Relaxed structures: Pbcn Mo2C(010) on R-3m MgCN2(01-12)

2 cells of Mo2C(010) on 3 of MgCN2(01-12), with [001] along [01-1-1]; the film is strained by +3.0% and −2.8% in the plane and −0.1% along its normal. The learned potential PET-MAD placed the film on the substrate, for up to three pairs of terminations. DFT then relaxed up to 6 Å on each side of the interface, with the rest of the substrate held and the rest of the film rigid, and the same atoms of each slab alone.

The interface (37 C, 21 Mg, 32 Mo and 42 N atoms), relaxed in r2SCAN+rVV10:
132
Lattice="0 5.0642 0 -9.7286 0 0 0 0 43.2" pbc="T T F"
N -8.109 2.479 7.063
N -4.866 2.479 7.063
N -1.623 2.479 7.063
C -8.107 1.314 7.389
C -4.864 1.314 7.389
C -1.621 1.314 7.389
Mg -6.487 3.781 7.502
Mg -3.244 3.781 7.502
Mg -0.001 3.781 7.502
N -8.108 0.133 7.756
N -4.865 0.133 7.756
N -1.622 0.133 7.756
N -6.487 3.556 9.635
N -3.244 3.556 9.635
N -0.001 3.556 9.635
C -6.487 2.411 10.048
C -3.244 2.411 10.048
C -0.001 2.411 10.048
Mg -8.108 4.945 9.997
Mg -4.866 4.945 9.997
Mg -1.623 4.945 9.997
N -6.486 1.263 10.46
N -3.244 1.263 10.46
N -0.001 1.263 10.46
N -8.107 4.582 12.18
N -4.864 4.582 12.18
N -1.621 4.582 12.18
Mg -6.486 0.911 12.633
Mg -3.243 0.911 12.633
Mg 0 0.911 12.633
C -8.107 3.443 12.633
C -4.864 3.443 12.633
C -1.621 3.443 12.633
N -8.107 2.304 13.086
N -4.864 2.304 13.086
N -1.621 2.304 13.086
N -6.486 0.556 14.789
N -3.243 0.556 14.789
N 0 0.556 14.789
Mg -8.107 1.949 15.242
Mg -4.864 1.949 15.242
Mg -1.621 1.949 15.242
C -6.486 4.481 15.242
C -3.243 4.481 15.242
C 0 4.481 15.242
N -6.486 3.343 15.695
N -3.243 3.343 15.695
N 0 3.343 15.695
N -8.107 1.594 17.398
N -4.864 1.594 17.398
N -1.621 1.594 17.398
C -8.107 0.456 17.852
C -4.864 0.456 17.852
C -1.621 0.456 17.852
Mg -6.486 2.988 17.852
Mg -3.243 2.988 17.852
Mg 0 2.988 17.852
N -8.107 4.381 18.305
N -4.864 4.381 18.305
N -1.621 4.381 18.305
N -6.486 2.636 19.97
N -3.237 2.626 20.011
N -0.009 2.581 20.043
C -6.499 1.501 20.42
Mg -4.867 4.04 20.407
C -3.215 1.504 20.497
C -0.015 1.461 20.545
Mg -8.12 4.005 20.476
Mg -1.61 4.004 20.514
N -6.509 0.365 20.87
N -0.02 0.341 21.044
N -3.196 0.379 20.98
N -4.905 3.695 22.472
N -8.037 3.546 22.591
N -1.657 3.575 22.71
C -4.903 2.577 22.979
Mg -6.442 5.05 22.998
C -8.033 2.427 23.081
Mg -3.356 4.969 23.096
Mg -9.659 4.91 23.301
C -1.608 2.528 23.35
N -4.899 1.464 23.482
N -8.039 1.292 23.557
N -1.588 1.417 23.926
C -9.003 4.097 25.401
C -3.942 4.151 25.374
Mo -7.716 0.61 25.707
Mo -5.253 2.576 25.683
Mo -2.717 0.656 25.761
Mo -0.482 2.522 25.75
Mo -7.633 3.272 26.91
Mo -5.359 4.963 26.882
C -8.933 1.59 27.007
C -4.049 1.577 26.977
Mo -2.777 3.285 26.994
Mo -0.481 4.949 27.013
Mo -5.228 2.431 28.546
C -6.485 4.125 28.478
C -1.637 4.12 28.541
Mo -7.754 0.738 28.573
Mo -2.919 0.747 28.591
Mo -0.35 2.435 28.59
C -6.485 1.591 30.001
C -1.63 1.588 30.02
Mo -7.729 3.285 30.008
Mo -2.865 3.276 30.031
Mo -5.25 4.958 30.004
Mo -0.396 4.962 30.034
Mo -7.683 0.739 31.542
Mo -2.819 0.739 31.542
Mo -5.3 2.436 31.542
Mo -0.435 2.436 31.542
C -8.925 4.12 31.542
C -4.061 4.12 31.542
C -8.925 1.587 33.003
C -4.061 1.587 33.003
Mo -7.679 3.275 33.012
Mo -2.815 3.275 33.012
Mo -5.306 4.962 33.01
Mo -0.441 4.962 33.01
Mo -7.79 0.727 34.578
Mo -2.926 0.727 34.578
Mo -5.197 2.445 34.577
Mo -0.333 2.445 34.577
C -6.493 4.117 34.595
C -1.629 4.117 34.595
Mo -5.207 0.075 35.79
Mo -0.343 0.075 35.79
Mo -7.782 3.094 35.788
Mo -2.918 3.094 35.788
C -6.489 1.587 36.136
C -1.625 1.587 36.136

The strained slab of Pbcn Mo2C(010) alone (16 C and 32 Mo atoms), relaxed in r2SCAN+rVV10:
48
Lattice="0 5.0642 0 -9.7286 0 0 0 0 24" pbc="T T F"
C -8.936 4.121 6.695
C -4.072 4.122 6.695
Mo -7.637 0.574 6.994
Mo -2.772 0.573 6.994
Mo -5.37 2.605 6.995
Mo -0.506 2.605 6.995
C -8.935 1.589 8.185
C -4.071 1.589 8.185
Mo -7.627 3.248 8.18
Mo -2.762 3.247 8.18
Mo -5.38 4.996 8.18
Mo -0.516 4.996 8.18
C -6.504 4.122 9.744
C -1.639 4.122 9.744
Mo -7.78 0.752 9.783
Mo -2.916 0.752 9.783
Mo -5.226 2.427 9.783
Mo -0.362 2.426 9.783
C -6.503 1.59 11.23
C -1.639 1.589 11.23
Mo -7.739 3.283 11.248
Mo -2.874 3.283 11.248
Mo -5.268 4.96 11.247
Mo -0.403 4.96 11.247
Mo -7.694 0.741 12.768
Mo -2.83 0.741 12.768
Mo -5.311 2.438 12.768
Mo -0.446 2.438 12.768
C -8.936 4.122 12.768
C -4.072 4.122 12.768
C -8.936 1.588 14.229
C -4.072 1.588 14.229
Mo -7.69 3.277 14.238
Mo -2.826 3.277 14.238
Mo -5.317 4.964 14.236
Mo -0.452 4.964 14.236
Mo -7.801 0.728 15.804
Mo -2.937 0.728 15.804
Mo -5.208 2.447 15.803
Mo -0.344 2.447 15.803
C -6.504 4.118 15.821
C -1.64 4.118 15.821
Mo -5.218 0.077 17.015
Mo -0.353 0.077 17.015
Mo -7.793 3.096 17.014
Mo -2.929 3.096 17.014
C -6.5 1.589 17.362
C -1.636 1.589 17.362

The interface (37 C, 21 Mg, 32 Mo and 42 N atoms), relaxed in r2SCAN+rVV10:
132
Lattice="0 5.0642 0 -9.7286 0 0 0 0 43.2" pbc="T T F"
N -8.109 2.479 7.114
N -4.866 2.479 7.114
N -1.623 2.479 7.114
C -8.107 1.314 7.44
C -4.864 1.314 7.44
C -1.621 1.314 7.44
Mg -6.487 3.781 7.553
Mg -3.244 3.781 7.553
Mg -0.001 3.781 7.553
N -8.108 0.133 7.807
N -4.865 0.133 7.807
N -1.622 0.133 7.807
N -6.487 3.556 9.686
N -3.244 3.556 9.686
N -0.001 3.556 9.686
Mg -8.108 4.945 10.048
Mg -4.866 4.945 10.048
Mg -1.623 4.945 10.048
C -6.487 2.411 10.099
C -3.244 2.411 10.099
C -0.001 2.411 10.099
N -6.486 1.263 10.511
N -3.244 1.263 10.511
N -0.001 1.263 10.511
N -8.107 4.582 12.231
N -4.864 4.582 12.231
N -1.621 4.582 12.231
Mg -6.486 0.911 12.684
Mg -3.243 0.911 12.684
Mg 0 0.911 12.684
C -8.107 3.443 12.684
C -4.864 3.443 12.684
C -1.621 3.443 12.684
N -8.107 2.304 13.137
N -4.864 2.304 13.137
N -1.621 2.304 13.137
N -6.486 0.556 14.84
N -3.243 0.556 14.84
N 0 0.556 14.84
Mg -8.107 1.949 15.293
Mg -4.864 1.949 15.293
Mg -1.621 1.949 15.293
C -6.486 4.481 15.293
C -3.243 4.481 15.293
C 0 4.481 15.293
N -6.486 3.343 15.746
N -3.243 3.343 15.746
N 0 3.343 15.746
N -8.107 1.594 17.449
N -4.864 1.594 17.449
N -1.621 1.594 17.449
C -8.107 0.456 17.902
C -4.864 0.456 17.902
C -1.621 0.456 17.902
Mg -6.486 2.988 17.902
Mg -3.243 2.988 17.902
Mg 0 2.988 17.902
N -8.107 4.381 18.356
N -4.864 4.381 18.356
N -1.621 4.381 18.356
N -6.49 2.616 20.048
N -3.234 2.625 20.034
N -0.002 2.601 20.082
C -6.497 1.495 20.53
C -3.253 1.499 20.512
Mg -8.12 4.006 20.524
Mg -4.845 4.024 20.466
Mg -1.629 4.031 20.538
C -9.712 1.478 20.572
N -6.502 0.367 21.01
N -3.272 0.375 20.992
N -9.695 0.353 21.06
N -4.834 3.61 22.531
N -8.055 3.568 22.683
N -1.68 3.612 22.651
C -1.692 2.473 23.086
Mg -6.428 4.915 23.075
C -4.899 2.557 23.154
Mg -3.305 5.01 23.22
C -8.055 2.509 23.305
Mg -0.016 4.95 23.276
N -1.7 1.319 23.506
N -4.968 1.463 23.73
N -8.047 1.4 23.878
C -5.472 4.287 25.439
C -0.378 4.337 25.444
Mo -6.469 0.932 25.626
Mo -1.471 0.963 25.69
Mo -9.144 2.61 25.72
Mo -4.32 2.623 25.761
Mo -4.09 0.052 26.999
C -7.755 1.768 27.039
C -2.879 1.808 27
Mo -6.536 3.487 27.107
Mo -1.669 3.502 27.077
Mo -9.006 0.085 27.169
Mo -6.493 0.904 28.499
Mo -9.012 2.626 28.541
Mo -4.142 2.646 28.531
Mo -1.682 0.953 28.571
C -7.757 4.314 28.623
C -2.905 4.321 28.58
Mo -8.973 0.102 30.092
Mo -4.113 0.092 30.069
C -5.331 1.775 30.081
C -0.468 1.788 30.093
Mo -6.547 3.46 30.082
Mo -1.692 3.475 30.072
Mo -6.569 0.93 31.572
Mo -1.704 0.93 31.572
Mo -8.961 2.636 31.573
Mo -4.096 2.636 31.573
C -5.332 4.315 31.58
C -0.468 4.315 31.58
Mo -8.996 0.105 33.112
Mo -4.132 0.105 33.112
C -7.767 1.781 33.076
C -2.902 1.781 33.076
Mo -6.535 3.458 33.108
Mo -1.671 3.458 33.108
Mo -6.511 0.921 34.535
Mo -1.647 0.921 34.535
Mo -9.012 2.636 34.544
Mo -4.148 2.636 34.544
C -7.764 4.313 34.638
C -2.9 4.313 34.638
Mo -9.202 0.085 35.926
Mo -4.338 0.085 35.926
Mo -6.33 3.474 35.927
Mo -1.466 3.474 35.927
C -5.337 1.777 36.117
C -0.472 1.777 36.117

The strained slab of Pbcn Mo2C(010) alone (16 C and 32 Mo atoms), relaxed in r2SCAN+rVV10:
48
Lattice="0 5.0642 0 -9.7286 0 0 0 0 24" pbc="T T F"
C -5.338 4.284 6.668
C -0.474 4.284 6.668
Mo -6.289 0.927 6.84
Mo -1.424 0.927 6.84
Mo -9.252 2.576 6.841
Mo -4.387 2.576 6.841
C -7.77 1.752 8.107
C -2.906 1.752 8.107
Mo -9.021 0.079 8.304
Mo -4.157 0.079 8.304
Mo -6.519 3.424 8.305
Mo -1.654 3.424 8.305
Mo -6.52 0.894 9.685
Mo -1.655 0.894 9.685
Mo -9.021 2.61 9.685
Mo -4.156 2.61 9.685
C -7.77 4.284 9.76
C -2.906 4.284 9.76
Mo -8.976 0.07 11.245
Mo -4.112 0.07 11.245
C -5.338 1.752 11.242
C -0.473 1.752 11.242
Mo -6.565 3.433 11.246
Mo -1.7 3.433 11.246
Mo -6.575 0.899 12.739
Mo -1.71 0.899 12.739
Mo -8.967 2.605 12.74
Mo -4.103 2.605 12.74
C -5.338 4.284 12.747
C -0.474 4.284 12.747
C -7.773 1.75 14.243
C -2.909 1.75 14.243
Mo -9.002 0.074 14.279
Mo -4.138 0.074 14.279
Mo -6.541 3.427 14.275
Mo -1.677 3.427 14.275
Mo -6.517 0.89 15.702
Mo -1.653 0.89 15.702
Mo -9.018 2.605 15.711
Mo -4.154 2.605 15.711
C -7.77 4.282 15.805
C -2.906 4.282 15.805
Mo -9.208 0.054 17.093
Mo -4.344 0.054 17.093
Mo -6.337 3.443 17.094
Mo -1.472 3.443 17.094
C -5.343 1.746 17.284
C -0.479 1.746 17.284
